Relaxed structures: P-3m1 TiSe2(0001) on P63/mmc NbSe2(0001)

1 cell of TiSe2(0001) on 1 of NbSe2(0001), with [2-1-10] along [11-20]; the film is strained by −2.2% and −2.2% in the plane and +1.9% along its normal. The learned potential PET-MAD placed the film on the substrate, for up to three pairs of terminations. DFT then relaxed up to 6 Å on each side of the interface, with the rest of the substrate held and the rest of the film rigid, and the same atoms of each slab alone.

The interface (2 Nb, 8 Se and 2 Ti atoms), relaxed in r2SCAN+rVV10:
12
Lattice="3.4666 0 0 -1.7333 3.0021 0 0 0 35.84" pbc="T T F"
Se -0.009 2.002 7.127
Nb 3.461 0.002 8.794
Se -0.006 2.007 10.443
Se 1.738 1.006 13.378
Nb 0.005 0.005 15.034
Se 1.736 1.008 16.691
Se 0.006 2.009 19.631
Ti 0.005 0.013 21.176
Se 1.743 1.005 22.727
Se 0.008 2.025 25.716
Ti 0.004 0.011 27.265
Se 1.743 1.022 28.814

The slab of P63/mmc NbSe2(0001) alone (2 Nb and 4 Se atoms), relaxed in r2SCAN+rVV10:
6
Lattice="3.4666 0 0 -1.7333 3.0021 0 0 0 23.04" pbc="T T F"
Se -0.009 2.002 6.727
Nb 3.461 0.002 8.394
Se -0.006 2.007 10.044
Se 1.732 0.999 12.996
Nb 1.733 3 14.644
Se 1.733 0.997 16.313

The strained slab of P-3m1 TiSe2(0001) alone (4 Se and 2 Ti atoms), relaxed in r2SCAN+rVV10:
6
Lattice="3.4666 0 0 -1.7333 3.0021 0 0 0 22.4" pbc="T T F"
Se 0 2.03 6.579
Ti 0.006 0.025 8.136
Se 1.741 1.025 9.683
Se 0.006 2.03 12.672
Ti 0.002 0.016 14.221
Se 1.741 1.027 15.77
